Relaxed surfaces of Gd2TiO5 (Pnma)

Miller indices refer to the conventional cell with roughly a = 10.5 Å, b = 3.7 Å, c = 11.3 Å. A slab's termination, or an adsorbate's site, needn't be the most stable one. Unless it was free, the lattice is the bulk crystal's, which may come from another functional.

A (211) slab (32 Gd, 80 O and 16 Ti atoms), relaxed in r2SCAN:
128
Lattice="11.9384 0 0 -2.3481 12.6689 0 0 0 28.1038" pbc="T T F"
O 8.379 1.003 7.65
O 8.066 4.142 8.014
Gd 4.274 12.361 8.135
O 9.999 7.749 8.522
O 6.068 1.673 8.638
O 8.898 10.813 8.584
Ti 7.788 2.527 8.678
O 0.069 1.454 8.847
Gd 10.038 0.037 9.019
Gd 8.383 6.209 8.965
O 1.765 8.567 9.414
Ti 9.249 9.315 9.436
O 3.101 2.322 9.459
O 0.802 5.099 9.473
O 5.688 11.734 9.543
O 7.709 8.253 9.553
O 9.321 2.175 9.742
Gd 11.14 3.539 9.746
Ti 1.597 1.399 9.846
Gd -0.174 7.133 9.813
O 2.81 11.932 9.881
O 10.003 5.525 10.23
O -0.938 9.331 10.348
Gd 0.931 10.598 10.353
Gd 2.627 4.395 10.515
O 4.803 8.776 10.509
O 7 3.004 10.58
Ti 3.096 8.225 10.629
Gd 5.069 1.596 10.702
O -0.237 12.586 10.743
O 6.866 5.976 10.796
O 1.011 2.694 11.025
Gd 4.506 11.084 11.343
O 10.129 0.112 11.385
O 2.766 6.606 11.351
O 8.637 9.858 11.351
O 4.667 3.792 11.477
Gd 6.877 8.265 11.61
Ti 6.454 4.479 11.66
O 2.568 9.619 11.718
Gd 8.642 1.978 11.918
O 10.657 3.36 11.948
O -0.324 7.125 12.142
O 6.735 0.641 12.163
Ti 8.044 11.344 12.39
O 6.378 10.377 12.47
O 0.423 10.564 12.541
Gd 9.852 5.558 12.561
O 8.017 4.095 12.67
O 2.018 4.294 12.669
Gd -1.476 9.119 12.663
Ti 0.389 3.322 12.825
O 3.941 1.369 12.956
O 8.746 7.557 13.035
Gd 2.096 0.005 13.181
O 9.743 11.312 13.23
Gd 1.514 6.452 13.405
O 5.785 4.978 13.498
Ti 1.991 10.164 13.564
O 3.742 10.851 13.62
O 5.566 8.014 13.697
O 0.766 1.934 13.838
Gd 3.932 3.538 13.841
O -0.202 4.815 13.853
Gd 5.659 0.452 14.263
O 8.825 2.057 14.266
O 7.444 11.844 14.251
O 1.677 8.645 14.407
O 3.5 5.809 14.484
Ti 5.252 6.496 14.54
O 1.457 11.681 14.606
Gd 5.729 10.207 14.7
Gd 7.495 3.985 14.924
O 9.438 5.347 14.873
O 5.649 2.621 15.148
O -1.503 9.102 15.069
Ti 9.201 0.668 15.279
Gd 8.719 7.541 15.441
O 5.224 12.365 15.435
O -0.775 12.564 15.434
Gd 9.329 11.101 15.544
O 6.82 6.096 15.563
O 0.864 6.282 15.634
Ti -0.801 5.315 15.714
O 2.855 3.349 15.941
O 7.566 9.535 15.962
O 10.872 0.631 16.156
Gd 0.949 2.012 16.186
O 4.674 7.04 16.385
Ti 0.788 12.18 16.445
Gd 0.365 8.394 16.494
O 4.924 0.198 16.627
O -0.538 3.878 16.718
Gd 2.737 5.575 16.761
O 10.544 6.802 16.753
O 4.476 10.053 16.753
O 8.58 1.297 17.079
O 0.377 10.684 17.308
Gd 4.522 2.394 17.402
O 7.48 4.074 17.361
O 2.591 0.986 17.524
Ti 4.146 8.434 17.475
O 2.439 7.883 17.594
Gd 4.616 12.264 17.59
Gd 6.311 6.061 17.752
O 8.18 7.329 17.755
O 9.178 11.134 17.874
O 4.432 4.728 18.223
Ti 7.994 2.592 18.258
Gd 7.417 9.527 18.291
Gd 10.388 0.451 18.358
O 0.27 1.815 18.362
O 6.489 1.668 18.645
O 1.555 4.924 18.561
O -0.467 8.407 18.551
O 6.441 11.561 18.631
Ti 9.932 7.344 18.667
O 5.477 8.093 18.69
Gd -0.447 3.953 19.086
Gd -1.141 10.45 19.14
O 9.521 2.537 19.257
Ti 1.802 1.463 19.426
O 3.523 2.317 19.466
O 10.283 5.846 19.519
O 9.181 8.911 19.583
Gd 2.969 4.298 19.97
O -0.823 12.517 20.09
O 1.211 2.987 20.454

A (011) slab (24 Gd, 60 O and 12 Ti atoms), relaxed in r2SCAN:
96
Lattice="10.4857 0 0 0 11.9384 0 0 0 28.1102" pbc="T T F"
O 7.776 1.55 7.693
O 7.952 7.519 7.693
Ti 8.647 2.884 8.455
Ti 7.082 8.853 8.455
O 10.434 3.132 8.557
O 5.294 9.101 8.557
O 7.711 4.435 8.778
O 8.018 10.404 8.778
Gd 6.914 0.401 9.406
Gd 8.814 6.37 9.406
O 5.373 1.903 10.225
O 8.182 2.207 10.158
O 10.355 7.873 10.225
O 7.547 8.176 10.158
Gd 0.971 3.464 10.459
Gd 4.272 9.433 10.459
Gd 6.465 3.794 10.622
Gd 9.263 9.763 10.622
O 2.581 5.031 10.936
O 2.662 11.001 10.936
O 10.249 5.125 11.092
O 5.479 11.094 11.092
O 7.494 5.877 11.285
O 8.234 11.847 11.285
Gd 3.958 0.888 11.637
Gd 1.285 6.857 11.637
Ti 8.666 1.612 11.956
O 10.388 2.007 11.987
O 2.52 2.688 12.049
Ti 7.063 7.581 11.956
O 5.34 7.976 11.987
O 2.723 8.658 12.049
O 7.755 3.239 12.386
O 7.974 9.208 12.386
O 5.083 4.012 12.505
Ti 3.337 4.378 12.541
O 0.16 9.981 12.505
Ti 1.905 10.348 12.541
Gd 8.984 5.123 13.028
Gd 6.745 11.093 13.028
O 2.326 0.116 13.291
O 2.917 6.085 13.291
O 5.167 0.834 13.567
O 0.076 6.803 13.567
O 8.019 1.046 13.693
O 7.71 7.015 13.693
Gd 1.194 2.047 13.917
Gd 4.049 8.016 13.917
Gd 6.437 2.748 14.193
Gd 9.292 8.718 14.193
O 2.776 3.75 14.417
O 2.467 9.719 14.417
O 10.41 3.962 14.544
O 5.319 9.931 14.544
O 7.569 4.68 14.82
O 8.16 10.649 14.82
Gd 1.502 5.641 15.082
Gd 3.741 11.611 15.082
Ti 8.58 0.417 15.569
O 10.325 0.784 15.606
Ti 7.148 6.386 15.569
O 5.403 6.753 15.606
O 2.512 1.557 15.725
O 2.731 7.526 15.725
O 7.763 2.107 16.062
O 5.145 2.788 16.123
O 7.966 8.076 16.062
O 0.098 8.757 16.123
Ti 3.423 3.184 16.155
Ti 1.82 9.153 16.155
Gd 9.201 3.908 16.474
Gd 6.528 9.877 16.474
O 2.991 4.887 16.826
O 2.251 10.857 16.826
O 0.236 5.64 17.018
O 5.006 11.609 17.018
O 7.905 5.733 17.175
O 7.824 11.703 17.175
Gd 1.222 1.002 17.488
Gd 4.02 6.971 17.488
Gd 6.213 1.331 17.652
Gd 9.515 7.301 17.652
O 0.13 2.892 17.885
O 5.113 8.861 17.885
O 2.939 2.589 17.953
O 2.304 8.558 17.953
Gd 1.672 4.395 18.705
Gd 3.571 10.364 18.705
O 2.468 0.36 19.333
O 2.775 6.33 19.333
O 5.191 1.664 19.554
O 0.052 7.634 19.554
Ti 3.404 1.912 19.655
Ti 1.839 7.881 19.655
O 2.533 3.246 20.418
O 2.709 9.215 20.418

A (311) slab (40 Gd, 100 O and 20 Ti atoms), relaxed in r2SCAN:
160
Lattice="11.9384 0 0 -3.5222 14.9563 0 0 0 29.6796" pbc="T T F"
O -0.071 4.722 7.58
O 0.516 1.854 8.329
O 6.842 13.284 8.518
Ti -0.161 3.658 8.837
O 7.13 10.095 8.847
Gd 10.744 0.571 8.999
O 4.228 2.905 8.955
O 10.116 2.683 9.16
O 5.016 6.56 9.208
Gd 3.423 4.968 9.383
Gd 5.325 8.828 9.46
Ti 6.526 11.834 9.477
O 4.823 11.024 9.591
Gd 2.202 1.559 9.692
O -0.377 14.466 9.739
O 1.557 3.829 9.829
O -1.165 10.811 9.867
O 7.199 3.497 10.007
Ti 5.54 2.81 10.221
O 10.041 7.616 10.238
Gd 8.787 9.514 10.267
O 1.893 11.772 10.288
Gd -2.02 13.041 10.32
O 0.403 0.112 10.436
Gd 6.765 5.806 10.519
O -0.888 4.701 10.61
O 8.094 11.707 10.596
Ti 0.372 10.966 10.843
O 9.194 0.736 10.86
O 6.874 8.147 10.875
Gd 1.447 14.002 10.885
O 4.909 4.341 11.047
Gd 9.311 3.161 11.132
O 5.185 1.378 11.246
O 5.799 12.723 11.252
Ti 10.395 6.356 11.374
O 3.994 8.955 11.377
O 2.81 5.697 11.453
O 8.729 5.393 11.613
Gd 3.897 11.361 11.612
O -0.194 12.467 11.74
O 2.025 2.066 11.977
Gd 0.884 4.198 12.025
O 3.476 13.668 11.967
Ti 5.258 14.401 11.997
Gd 2.091 7.778 12.067
O 0.864 9.72 12.053
O 0.191 6.477 12.234
O -2.47 13.31 12.53
O 6.053 6.014 12.639
O 8.801 9.97 12.582
Gd 0.264 0.659 12.671
O 11.128 2.744 12.73
Ti 4.269 5.378 12.654
Gd 7.448 12.007 12.757
Gd 5.686 8.4 12.941
O 0.834 14.372 13.015
O 6.827 14.228 13.061
O 9.8 7.145 13.175
Gd 3.857 1.674 13.278
O 7.909 3.31 13.295
O 5.587 10.699 13.257
Ti -0.792 13.448 13.374
O 3.773 6.997 13.515
O 8.108 0.302 13.701
O 3.859 4.057 13.747
Gd 8.134 5.637 13.869
Ti 9.19 8.833 13.89
O 2.764 11.587 13.912
O 2.152 0.156 14.101
O 7.565 7.871 14.204
O 1.592 8.078 14.204
Gd 2.76 13.89 14.312
Ti 7.582 2.005 14.427
O 0.838 4.661 14.427
Gd 0.927 10.295 14.403
O 5.828 1.306 14.505
Gd -0.294 6.702 14.594
O -0.407 12.288 14.64
O -1.033 8.972 14.683
O -0.141 0.914 14.995
O 7.65 12.555 15.038
Gd 11.059 3.185 15.085
O 4.937 8.58 15.173
O 9.927 5.225 15.252
Ti 3.183 7.882 15.251
Gd 6.316 14.548 15.276
Gd 4.482 10.953 15.367
O 9.173 1.808 15.475
O 3.2 2.015 15.474
O 8.613 9.73 15.577
Ti 1.575 1.053 15.788
Gd 2.631 4.249 15.81
O 4.479 13.256 15.766
O 6.906 5.829 15.931
O 2.656 9.584 15.977
O 6.992 2.89 16.163
Ti 8.035 11.395 16.304
O 2.856 6.577 16.383
Gd 6.908 8.213 16.401
O 1.656 14.143 16.422
O 0.965 2.742 16.503
O 0.416 10.615 16.617
Gd 5.079 1.486 16.738
O 6.409 10.471 16.664
O -0.363 7.143 16.948
Gd -0.205 12.836 16.922
O 4.712 3.873 17.039
Ti 6.496 4.509 17.024
Gd -1.437 9.227 17.008
O -2.225 11.533 17.149
O -1.558 14.873 17.096
O 10.574 3.409 17.445
O 9.901 0.167 17.626
Gd 8.674 2.109 17.612
Gd 9.881 5.688 17.654
O 8.74 7.821 17.701
Ti 1.985 10.442 17.681
O 3.767 11.175 17.712
O 7.437 12.376 17.939
O 2.036 4.493 18.065
Gd 3.346 13.482 18.067
O 7.955 4.189 18.226
O 6.771 0.931 18.301
Ti 0.369 3.531 18.305
O 5.579 8.508 18.432
O 1.444 12.12 18.426
Gd 1.454 6.725 18.547
O 5.856 5.546 18.631
O 3.891 1.74 18.804
O 1.571 9.15 18.819
Gd 5.796 10.841 18.794
Ti 6.87 13.877 18.835
O -0.285 5.185 19.068
O -0.851 13.136 19.082
Gd 4 4.08 19.159
O -1.576 9.774 19.242
Gd 1.978 0.373 19.412
O 0.723 2.27 19.44
Gd -2.675 11.802 19.359
O 5.35 13.071 19.39
Ti 5.225 7.077 19.458
O 3.566 6.389 19.671
O 9.208 6.057 19.85
O 8.408 14.032 19.811
O 7.62 10.377 19.939
Gd 8.564 8.327 19.987
O 2.419 13.819 20.088
Gd 5.439 1.058 20.219
Ti 0.717 13.009 20.202
Gd 7.342 4.919 20.295
O 5.749 3.326 20.471
O 0.649 7.204 20.519
O 6.537 6.982 20.723
Gd 0.021 9.316 20.68
Ti -1.012 6.228 20.842
O 0.112 14.748 20.832
O 0.401 11.559 21.16
O -1.689 8.033 21.35
O -1.103 5.164 22.099

A (212) slab (32 Gd, 80 O and 16 Ti atoms), relaxed in r2SCAN:
128
Lattice="12.8847 0 0 4.3513 12.8701 0 0 0 28.3422" pbc="T T F"
O 14.397 11.666 7.769
O 3.741 9.483 7.961
Ti 15.899 11.028 8.464
O 3.937 1.051 8.81
O 7.078 1.423 8.864
Gd 12.586 12.342 8.904
Gd 2.015 0.002 9.233
O 6.859 10.853 9.238
O 16.911 12.393 9.303
O 0.784 2.254 9.352
O 10.466 11.962 9.52
Ti 5.441 0.853 9.679
Gd 3.572 8.22 9.81
Gd 11.493 1.568 10.039
O 15.464 10.294 10.126
O 10.233 3.381 10.231
O 8.211 7.281 10.291
O 9.328 0.656 10.374
Gd 8.018 2.808 10.445
O 14.439 8.006 10.528
O 12.499 10.51 10.456
Ti 13.99 3.495 10.64
O 6.914 4.843 10.586
O 13.357 5.189 10.649
Gd 7.13 9.236 10.595
O 5.728 2.3 10.934
Ti 13.889 9.67 11.18
O 4.92 9.219 11.311
Gd 4.854 4.401 11.378
O 3.796 6.485 11.416
Gd 10.427 10.917 11.48
O 6.038 12.562 11.502
O 9.067 12.834 11.483
O 2.63 3.52 11.61
Gd 11.197 4.891 11.561
Ti 7.716 6.203 11.62
Gd 3.97 11.369 11.647
O 12.601 2.886 11.693
O 11.567 0.594 12.094
O 8.234 10.483 12.09
O 9.091 5.286 12.42
Gd 14.44 6.572 12.355
O 14.663 10.915 12.374
Ti 7.531 12.285 12.449
Gd 9.249 0.129 12.619
O 7.186 7.84 12.579
O 8.012 2.157 12.677
O 13.353 8.708 12.739
Gd 5.809 1.347 13.036
O 6.02 5.562 12.982
O 10.352 9.006 13.019
O 11.408 12.189 12.982
O 12.171 6.441 13.058
Gd 4.98 7.633 13.183
Ti 11.873 2.058 13.32
O 4.769 3.389 13.384
O 3.525 0.853 13.586
O 11.206 3.812 13.552
Ti 11.739 8.167 13.747
Gd 2.558 3.027 13.937
O 3.982 10.9 13.928
O 2.785 7.787 14.059
Gd 8.243 9.215 14.114
O 6.943 11.359 14.111
O 10.293 1.511 14.231
Gd 8.993 3.656 14.227
O 14.451 5.083 14.283
O 13.254 1.97 14.414
Gd 14.678 9.843 14.404
Ti 5.497 4.704 14.595
O 6.03 9.059 14.79
O 13.711 12.017 14.756
O 12.467 9.482 14.958
Ti 5.363 10.812 15.021
Gd 12.256 5.238 15.159
O 6.884 3.864 15.323
O 5.065 6.429 15.284
Gd 11.427 11.524 15.305
O 5.828 0.682 15.36
O 11.216 7.309 15.36
O 3.882 4.162 15.602
O 9.224 10.714 15.664
Gd 7.987 12.741 15.723
O 10.05 5.031 15.763
Ti 9.705 0.585 15.893
O 8.146 7.585 15.922
O 2.573 1.955 15.967
Gd 2.796 6.299 15.987
O 5.669 12.277 16.248
O 9.002 2.388 16.252
O 4.635 9.984 16.649
Gd 13.266 1.501 16.694
Ti 9.521 6.668 16.721
O 14.605 9.351 16.732
O 11.198 0.309 16.84
Gd 6.039 7.979 16.781
O 8.169 0.036 16.859
Gd 6.809 1.954 16.861
O 13.439 6.385 16.926
O 12.316 3.651 17.031
Gd 12.382 8.47 16.964
Ti 3.347 3.201 17.161
O 11.508 10.571 17.408
Gd 10.105 3.634 17.746
O 3.879 7.681 17.692
Ti 3.246 9.375 17.702
O 2.797 4.864 17.814
O 10.322 8.029 17.755
O 4.737 2.361 17.886
Gd 9.218 10.063 17.897
O 7.907 12.215 17.967
O 9.027 5.59 18.052
O 7.003 9.49 18.111
O 1.772 2.577 18.215
Gd 5.743 11.303 18.303
Gd 13.664 4.65 18.532
Ti 11.795 12.018 18.663
O 6.77 0.909 18.822
O 0.324 0.477 19.039
O 16.452 10.616 18.99
O 10.374 2.017 19.103
Gd 15.22 12.868 19.109
Gd 4.65 0.529 19.437
O 10.158 11.448 19.478
O 13.299 11.82 19.533
Ti 1.337 1.842 19.877
O 13.494 3.387 20.381
O 2.839 1.204 20.573
